Relaxed structures: Fm-3m SrO(100) on Ia-3 In2O3(100)

8 cells of SrO(100) on 1 of In2O3(100), with [010] along [001]; the film is strained by −1.4% and −1.4% in the plane and +1.0% along its normal. The learned potential PET-MAD placed the film on the substrate, for up to three pairs of terminations. DFT then relaxed up to 6 Å on each side of the interface, with the rest of the substrate held and the rest of the film rigid, and the same atoms of each slab alone.

The interface (64 In, 152 O and 56 Sr atoms), relaxed in r2SCAN+rVV10:
272
Lattice="10.1503 0 0 0 10.1503 0 0 0 51.84" pbc="T T F"
O 9.063 6.175 6.604
In 9.81 7.582 7.812
In 8.007 5.124 8.021
In 4.911 7.549 8.13
In 2.464 0.05 8.344
O 1.586 8.314 8.255
O 6.762 7.004 8.364
O 3.758 1.6 8.708
O 9.254 3.575 8.819
O 6.848 0.972 8.903
O 3.711 6.112 8.909
O 8.887 9.05 8.9
O 6.502 4.15 9.092
O 4.015 9.008 9.21
O 1.096 1.173 9.353
O 9.12 6.37 9.482
In 7.719 2.528 9.929
In 5.231 0.528 10.044
In 5.186 5.231 10.243
In 2.558 7.486 10.157
In 7.685 7.775 10.207
In 2.567 2.405 10.275
In 10.078 9.917 10.328
In 10.044 4.728 10.355
O 3.969 3.799 11.146
O 6.163 8.992 11.125
O 9.011 1.278 11.217
O 1.167 6.225 11.165
O 1.588 8.976 11.41
O 3.58 1.018 11.525
O 1.238 3.496 11.518
O 6.661 6.248 11.463
O 6.303 1.668 11.585
O 8.538 3.937 11.588
O 3.912 6.586 11.611
O 8.939 8.676 11.742
In 7.537 0.091 12.388
In 2.576 5.068 12.397
In 4.767 2.494 12.745
In 9.784 2.545 12.743
In 0.34 7.61 12.726
In 5.429 7.638 12.694
In 7.593 5.089 13.061
In 2.547 10.12 13.051
O 1.201 1.568 13.824
O 6.276 3.507 13.824
O 8.949 6.643 13.824
O 3.874 8.582 13.824
O 8.582 1.111 13.914
O 3.507 3.964 13.914
O 1.568 6.186 13.914
O 6.643 9.04 13.914
O 3.964 1.201 14.281
O 9.04 3.874 14.281
O 6.186 6.276 14.281
O 1.111 8.949 14.281
In 0 0.34 15.251
In 2.538 2.538 15.251
In 7.613 2.538 15.251
In 5.075 4.735 15.251
In 0 5.415 15.251
In 2.538 7.613 15.251
In 7.613 7.613 15.251
In 5.075 9.81 15.251
O 6.186 1.201 16.22
O 1.111 3.874 16.22
O 3.964 6.276 16.22
O 9.04 8.949 16.22
O 1.568 1.111 16.587
O 6.643 3.964 16.587
O 8.582 6.186 16.587
O 3.507 9.04 16.587
O 8.949 1.568 16.677
O 3.874 3.507 16.677
O 1.201 6.643 16.677
O 6.276 8.582 16.677
In 7.613 0 17.448
In 2.538 5.075 17.448
In 0.34 2.538 17.788
In 5.415 2.538 17.788
In 4.735 7.613 17.788
In 9.81 7.613 17.788
In 2.538 0 18.128
In 7.613 5.075 18.128
O 3.874 1.568 18.899
O 8.949 3.507 18.899
O 6.276 6.643 18.899
O 1.201 8.582 18.899
O 6.643 1.111 18.989
O 1.568 3.964 18.989
O 3.507 6.186 18.989
O 8.582 9.04 18.989
O 1.111 1.201 19.356
O 6.186 3.874 19.356
O 9.04 6.276 19.356
O 3.964 8.949 19.356
In 5.075 0.34 20.326
In 2.538 2.538 20.326
In 7.613 2.538 20.326
In 0 4.735 20.326
In 5.075 5.415 20.326
In 2.538 7.613 20.326
In 7.613 7.613 20.326
In 0 9.81 20.326
O 9.04 1.201 21.295
O 3.964 3.874 21.295
O 1.111 6.276 21.295
O 6.186 8.949 21.295
O 3.507 1.111 21.663
O 8.582 3.964 21.663
O 6.643 6.186 21.663
O 1.568 9.04 21.663
O 6.276 1.568 21.753
O 1.201 3.507 21.753
O 3.874 6.643 21.753
O 8.949 8.582 21.753
In 7.595 0.031 22.527
In 2.559 5.05 22.522
In 0.361 7.606 22.838
In 4.705 2.486 22.883
In 9.803 2.564 22.872
In 5.394 7.659 22.854
In 7.612 5.126 23.187
In 2.594 10.063 23.194
O 1.186 1.461 23.837
O 6.235 3.571 23.883
O 1.611 6.215 23.984
O 3.844 8.484 24.023
O 6.569 9.135 24.045
O 8.533 1.195 24.123
O 3.494 3.874 24.086
O 8.952 6.711 24.126
O 8.959 3.963 24.418
O 6.236 6.364 24.4
O 1.115 8.878 24.375
O 3.956 1.097 24.456
In 10.143 0.237 25.217
In 5.01 4.886 25.246
In 0.127 5.435 25.273
In 7.594 7.814 25.336
In 2.479 2.334 25.382
In 7.49 2.666 25.357
In 2.465 7.602 25.555
In 4.881 9.59 25.626
O 1.079 3.768 25.965
O 6.045 1.114 26.37
O 3.815 6.095 26.373
O 9.016 9.084 26.375
O 6.373 4.082 26.643
O 1.19 1.047 26.703
O 1.026 6.561 26.808
O 6.364 8.499 26.872
O 3.311 8.992 26.86
O 3.429 3.068 27.148
O 8.401 2.03 27.154
In 7.578 0.028 27.411
In 2.441 5.011 27.485
In 0.163 2.618 27.598
In 5.326 2.6 27.608
O 1.086 4.031 28.614
Sr 0.594 9.94 28.949
Sr 3.026 7.852 29.135
O 7.678 0.059 29.459
O 3.065 5.434 29.549
O 5.374 2.581 29.64
Sr 5.465 5.339 29.632
O 0.077 1.966 29.719
Sr 7.836 7.717 29.718
Sr 2.66 2.559 29.751
Sr 7.942 2.679 29.797
O 2.833 0.106 29.863
O 7.899 5.188 29.894
Sr 0.139 5.576 29.904
O 5.365 7.731 29.934
O 0.205 7.883 29.906
Sr 5.219 10.133 29.852
O 2.799 2.682 32.23
Sr 2.817 5.261 32.233
Sr 2.725 0.057 32.31
O 5.365 0.14 32.279
Sr 7.946 0.095 32.294
Sr 0.268 2.575 32.287
O 7.856 2.628 32.265
Sr 5.314 2.656 32.345
O 0.282 5.16 32.318
O 5.347 5.154 32.257
O 7.875 7.743 32.263
Sr 0.313 7.83 32.34
Sr 7.873 5.206 32.375
O 2.813 7.72 32.431
Sr 5.301 7.714 32.362
O 0.243 0.128 32.524
Sr 0.265 0.115 34.916
O 2.803 0.115 34.916
Sr 5.34 0.115 34.916
O 7.878 0.115 34.916
O 0.265 2.653 34.916
Sr 2.803 2.653 34.916
O 5.34 2.653 34.916
Sr 7.878 2.653 34.916
Sr 0.265 5.19 34.916
O 2.803 5.19 34.916
Sr 5.34 5.19 34.916
O 7.878 5.19 34.916
O 0.265 7.728 34.916
Sr 2.803 7.728 34.916
O 5.34 7.728 34.916
Sr 7.878 7.728 34.916
O 0.265 0.115 37.516
Sr 2.803 0.115 37.516
O 5.34 0.115 37.516
Sr 7.878 0.115 37.516
Sr 0.265 2.653 37.516
O 2.803 2.653 37.516
Sr 5.34 2.653 37.516
O 7.878 2.653 37.516
O 0.265 5.19 37.516
Sr 2.803 5.19 37.516
O 5.34 5.19 37.516
Sr 7.878 5.19 37.516
Sr 0.265 7.728 37.516
O 2.803 7.728 37.516
Sr 5.34 7.728 37.516
O 7.878 7.728 37.516
Sr 0.265 0.115 40.116
O 2.803 0.115 40.116
Sr 5.34 0.115 40.116
O 7.878 0.115 40.116
O 0.265 2.653 40.116
Sr 2.803 2.653 40.116
O 5.34 2.653 40.116
Sr 7.878 2.653 40.116
Sr 0.265 5.19 40.116
O 2.803 5.19 40.116
Sr 5.34 5.19 40.116
O 7.878 5.19 40.116
O 0.265 7.728 40.116
Sr 2.803 7.728 40.116
O 5.34 7.728 40.116
Sr 7.878 7.728 40.116
O 0.264 0.114 42.711
Sr 2.803 0.115 42.715
O 5.339 0.114 42.711
Sr 7.878 0.115 42.715
Sr 0.265 2.653 42.715
O 2.801 2.652 42.711
Sr 5.34 2.653 42.715
O 7.877 2.652 42.711
O 0.264 5.189 42.711
Sr 2.803 5.19 42.715
O 5.339 5.189 42.711
Sr 7.878 5.19 42.715
Sr 0.265 7.728 42.715
O 2.801 7.727 42.711
Sr 5.34 7.728 42.715
O 7.877 7.727 42.711
O 2.801 0.108 45.212
O 7.877 0.108 45.212
O 0.264 2.646 45.212
O 5.339 2.646 45.212
O 2.801 5.184 45.212
O 7.877 5.184 45.212
O 0.264 7.721 45.212
O 5.339 7.721 45.212
Sr 0.264 0.112 45.29
Sr 5.339 0.112 45.29
Sr 2.802 2.65 45.29
Sr 7.877 2.65 45.29
Sr 0.264 5.188 45.29
Sr 5.339 5.188 45.29
Sr 2.802 7.725 45.29
Sr 7.877 7.725 45.29

The strained slab of Fm-3m SrO(100) alone (56 O and 56 Sr atoms), relaxed in r2SCAN+rVV10:
112
Lattice="10.1503 0 0 0 10.1503 0 0 0 28.8" pbc="T T F"
Sr 0.238 0.117 6.645
Sr 5.314 0.117 6.645
Sr 2.776 2.655 6.645
Sr 7.851 2.655 6.645
Sr 0.238 5.192 6.645
Sr 5.314 5.192 6.645
Sr 2.776 7.73 6.645
Sr 7.851 7.73 6.645
O 2.776 0.116 6.707
O 7.851 0.116 6.707
O 0.238 2.654 6.707
O 5.314 2.654 6.707
O 2.776 5.191 6.707
O 7.851 5.191 6.707
O 0.238 7.729 6.707
O 5.314 7.729 6.707
O 0.238 0.118 9.186
Sr 2.776 0.118 9.212
O 5.314 0.118 9.186
Sr 7.851 0.118 9.212
Sr 0.238 2.655 9.212
O 2.776 2.655 9.186
Sr 5.314 2.655 9.212
O 7.851 2.655 9.186
O 0.238 5.193 9.186
Sr 2.776 5.193 9.212
O 5.314 5.193 9.186
Sr 7.851 5.193 9.212
Sr 0.238 7.731 9.212
O 2.776 7.73 9.186
Sr 5.314 7.731 9.212
O 7.851 7.73 9.186
Sr 0.239 0.119 11.8
O 2.777 0.119 11.8
Sr 5.314 0.119 11.8
O 7.852 0.119 11.8
O 0.239 2.656 11.8
Sr 2.777 2.656 11.8
O 5.314 2.656 11.8
Sr 7.852 2.656 11.8
Sr 0.239 5.194 11.8
O 2.777 5.194 11.8
Sr 5.314 5.194 11.8
O 7.852 5.194 11.8
O 0.239 7.732 11.8
Sr 2.777 7.732 11.8
O 5.314 7.732 11.8
Sr 7.852 7.732 11.8
O 0.239 0.119 14.4
Sr 2.777 0.119 14.4
O 5.314 0.119 14.4
Sr 7.852 0.119 14.4
Sr 0.239 2.656 14.4
O 2.777 2.656 14.4
Sr 5.314 2.656 14.4
O 7.852 2.656 14.4
O 0.239 5.194 14.4
Sr 2.777 5.194 14.4
O 5.314 5.194 14.4
Sr 7.852 5.194 14.4
Sr 0.239 7.732 14.4
O 2.777 7.732 14.4
Sr 5.314 7.732 14.4
O 7.852 7.732 14.4
Sr 0.239 0.119 17
O 2.777 0.119 17
Sr 5.314 0.119 17
O 7.852 0.119 17
O 0.239 2.656 17
Sr 2.777 2.656 17
O 5.314 2.656 17
Sr 7.852 2.656 17
Sr 0.239 5.194 17
O 2.777 5.194 17
Sr 5.314 5.194 17
O 7.852 5.194 17
O 0.239 7.732 17
Sr 2.777 7.732 17
O 5.314 7.732 17
Sr 7.852 7.732 17
O 0.238 0.118 19.595
Sr 2.777 0.119 19.599
O 5.313 0.118 19.595
Sr 7.852 0.119 19.599
Sr 0.239 2.656 19.599
O 2.775 2.655 19.595
Sr 5.314 2.656 19.599
O 7.851 2.655 19.595
O 0.238 5.193 19.595
Sr 2.777 5.194 19.599
O 5.313 5.193 19.595
Sr 7.852 5.194 19.599
Sr 0.239 7.731 19.599
O 2.775 7.73 19.595
Sr 5.314 7.731 19.599
O 7.851 7.73 19.595
O 2.775 0.112 22.096
O 7.851 0.112 22.096
O 0.238 2.65 22.096
O 5.313 2.65 22.096
O 2.775 5.187 22.096
O 7.851 5.187 22.096
O 0.238 7.725 22.096
O 5.313 7.725 22.096
Sr 0.238 0.116 22.174
Sr 5.313 0.116 22.174
Sr 2.776 2.654 22.174
Sr 7.851 2.654 22.174
Sr 0.238 5.191 22.174
Sr 5.313 5.191 22.174
Sr 2.776 7.729 22.174
Sr 7.851 7.729 22.174

The interface (64 In, 152 O and 56 Sr atoms), relaxed in r2SCAN+rVV10:
272
Lattice="10.1503 0 0 0 10.1503 0 0 0 53.76" pbc="T T F"
O 6.409 3.886 7.26
O 8.836 6.259 7.259
In 5.575 2.577 8.468
In 7.619 5.078 8.491
In 9.663 7.572 8.469
In 2.544 0 9.02
O 3.721 1.761 9.162
O 1.368 8.387 9.159
O 6.556 1.081 9.527
O 8.963 3.626 9.502
O 6.267 6.527 9.499
O 8.681 9.07 9.523
O 1.162 1.143 10.007
O 3.92 9.009 10.012
O 6.185 3.774 10.11
O 9.039 6.376 10.107
In 7.704 2.471 10.772
In 7.526 7.684 10.77
In 5.189 0.315 10.874
In 2.545 2.448 10.923
In 2.536 7.704 10.924
In 10.041 9.839 10.873
In 9.93 4.764 10.955
In 5.3 5.39 10.952
O 3.901 3.886 11.787
O 1.177 6.267 11.789
O 9.044 1.218 11.873
O 6.186 8.935 11.873
O 1.169 3.529 12.127
O 3.909 6.622 12.127
O 3.561 1.08 12.179
O 1.516 9.072 12.179
O 6.309 1.545 12.331
O 8.54 3.906 12.306
O 6.691 6.246 12.305
O 8.921 8.608 12.33
In 2.538 5.075 13.035
In 7.613 0.001 13.09
In 4.769 2.532 13.393
In 9.796 2.534 13.41
In 0.306 7.62 13.394
In 5.43 7.617 13.409
In 2.538 0 13.753
In 7.613 5.076 13.783
O 1.201 1.568 14.511
O 6.276 3.507 14.511
O 8.949 6.643 14.511
O 3.874 8.582 14.511
O 8.582 1.111 14.601
O 3.507 3.964 14.601
O 1.568 6.186 14.601
O 6.643 9.04 14.601
O 3.964 1.201 14.968
O 9.04 3.874 14.968
O 6.186 6.276 14.968
O 1.111 8.949 14.968
In 0 0.34 15.938
In 2.538 2.538 15.938
In 7.613 2.538 15.938
In 5.075 4.735 15.938
In 0 5.415 15.938
In 2.538 7.613 15.938
In 7.613 7.613 15.938
In 5.075 9.81 15.938
O 6.186 1.201 16.908
O 1.111 3.874 16.908
O 3.964 6.276 16.908
O 9.04 8.949 16.908
O 1.568 1.111 17.275
O 6.643 3.964 17.275
O 8.582 6.186 17.275
O 3.507 9.04 17.275
O 8.949 1.568 17.365
O 3.874 3.507 17.365
O 1.201 6.643 17.365
O 6.276 8.582 17.365
In 7.613 0 18.135
In 2.538 5.075 18.135
In 0.34 2.538 18.476
In 5.415 2.538 18.476
In 4.735 7.613 18.476
In 9.81 7.613 18.476
In 2.538 0 18.816
In 7.613 5.075 18.816
O 3.874 1.568 19.586
O 8.949 3.507 19.586
O 6.276 6.643 19.586
O 1.201 8.582 19.586
O 6.643 1.111 19.676
O 1.568 3.964 19.676
O 3.507 6.186 19.676
O 8.582 9.04 19.676
O 1.111 1.201 20.043
O 6.186 3.874 20.043
O 9.04 6.276 20.043
O 3.964 8.949 20.043
In 5.075 0.34 21.013
In 2.538 2.538 21.013
In 7.613 2.538 21.013
In 0 4.735 21.013
In 5.075 5.415 21.013
In 2.538 7.613 21.013
In 7.613 7.613 21.013
In 0 9.81 21.013
O 9.04 1.201 21.983
O 3.964 3.874 21.983
O 1.111 6.276 21.983
O 6.186 8.949 21.983
O 3.507 1.111 22.35
O 8.582 3.964 22.35
O 6.643 6.186 22.35
O 1.568 9.04 22.35
O 6.276 1.568 22.44
O 1.201 3.507 22.44
O 3.874 6.643 22.44
O 8.949 8.582 22.44
In 7.613 0 23.206
In 2.537 5.075 23.171
In 4.712 2.522 23.542
In 0.363 7.629 23.542
In 9.825 2.55 23.574
In 5.4 7.6 23.574
In 2.537 0 23.857
In 7.612 5.075 23.923
O 1.219 1.538 24.619
O 3.451 3.892 24.639
O 1.624 6.259 24.639
O 3.855 8.613 24.619
O 8.616 1.111 24.763
O 6.247 3.469 24.815
O 8.977 6.682 24.815
O 6.609 9.04 24.763
O 3.948 1.201 25.088
O 1.125 8.949 25.088
O 8.941 3.895 25.156
O 6.284 6.255 25.156
In 4.896 4.749 25.928
In 0.177 5.402 25.928
In 0.087 0.32 26.054
In 7.556 2.383 26.089
In 7.668 7.768 26.089
In 4.987 9.83 26.053
In 2.58 2.433 26.181
In 2.493 7.718 26.181
O 1.088 3.784 26.755
O 3.985 6.367 26.755
O 6.284 0.947 27.015
O 8.939 9.204 27.016
O 3.957 3.549 27.378
O 1.116 6.602 27.377
O 1.339 1.136 27.498
O 3.733 9.015 27.498
O 8.477 2.099 27.964
In 2.536 5.075 28.03
O 6.745 8.053 27.964
In 7.611 0 28.312
In 0.254 2.61 28.545
In 4.818 7.542 28.545
O 1.417 4.018 29.372
O 3.653 6.134 29.373
O 7.61 0.001 30.355
O 10.02 2.317 30.741
Sr 7.541 2.637 30.747
Sr 7.677 7.516 30.748
O 5.199 7.836 30.741
Sr 4.928 0.119 30.885
Sr 0.14 10.034 30.886
Sr 2.575 2.625 31.004
Sr 4.996 5.036 31.016
Sr 0.073 5.117 31.015
O 7.609 5.076 31.015
Sr 2.493 7.527 31.003
O 2.534 0.001 31.143
O 5.082 2.56 31.112
O 10.136 7.592 31.112
O 2.534 5.077 31.499
O 5.113 0.003 33.474
O 10.105 0 33.474
O 7.626 2.5 33.461
Sr 10.136 2.523 33.513
Sr 7.609 5.076 33.526
Sr 5.082 7.63 33.513
O 7.592 7.653 33.46
Sr 2.534 0.001 33.579
Sr 7.609 0.001 33.554
O 2.509 2.511 33.6
Sr 5.08 2.551 33.568
O 10.108 5.04 33.596
O 5.109 5.113 33.596
O 2.558 7.642 33.599
Sr 10.138 7.601 33.568
Sr 2.534 5.077 33.731
O 2.534 0.001 36.158
Sr 5.072 0.001 36.158
O 7.609 0.001 36.158
Sr 10.147 0.001 36.158
Sr 2.534 2.539 36.158
O 5.072 2.539 36.158
Sr 7.609 2.539 36.158
O 10.147 2.539 36.158
O 2.534 5.076 36.158
Sr 5.072 5.076 36.158
O 7.609 5.076 36.158
Sr 10.147 5.076 36.158
Sr 2.534 7.614 36.158
O 5.072 7.614 36.158
Sr 7.609 7.614 36.158
O 10.147 7.614 36.158
Sr 2.534 0.001 38.758
O 5.072 0.001 38.758
Sr 7.609 0.001 38.758
O 10.147 0.001 38.758
O 2.534 2.539 38.758
Sr 5.072 2.539 38.758
O 7.609 2.539 38.758
Sr 10.147 2.539 38.758
Sr 2.534 5.076 38.758
O 5.072 5.076 38.758
Sr 7.609 5.076 38.758
O 10.147 5.076 38.758
O 2.534 7.614 38.758
Sr 5.072 7.614 38.758
O 7.609 7.614 38.758
Sr 10.147 7.614 38.758
O 2.534 0.001 41.358
Sr 5.072 0.001 41.358
O 7.609 0.001 41.358
Sr 10.147 0.001 41.358
Sr 2.534 2.539 41.358
O 5.072 2.539 41.358
Sr 7.609 2.539 41.358
O 10.147 2.539 41.358
O 2.534 5.076 41.358
Sr 5.072 5.076 41.358
O 7.609 5.076 41.358
Sr 10.147 5.076 41.358
Sr 2.534 7.614 41.358
O 5.072 7.614 41.358
Sr 7.609 7.614 41.358
O 10.147 7.614 41.358
Sr 2.534 0.001 43.957
O 5.07 0 43.953
Sr 7.609 0.001 43.957
O 10.145 0 43.953
O 2.532 2.538 43.953
Sr 5.072 2.539 43.957
O 7.608 2.538 43.953
Sr 10.147 2.539 43.957
Sr 2.534 5.076 43.957
O 5.07 5.075 43.953
Sr 7.609 5.076 43.957
O 10.145 5.075 43.953
O 2.532 7.613 43.953
Sr 5.072 7.614 43.957
O 7.608 7.613 43.953
Sr 10.147 7.614 43.957
Sr 2.533 2.536 46.532
O 5.07 2.532 46.454
Sr 7.608 2.536 46.532
O 10.145 2.532 46.454
O 2.533 5.07 46.454
Sr 5.07 5.074 46.532
O 7.608 5.07 46.454
Sr 10.146 5.074 46.532
Sr 2.533 7.611 46.532
O 5.07 7.607 46.454
Sr 7.608 7.611 46.532
O 10.145 7.607 46.454
O 2.533 10.145 46.454
Sr 5.07 10.149 46.532
O 7.608 10.145 46.454
Sr 10.146 10.149 46.532
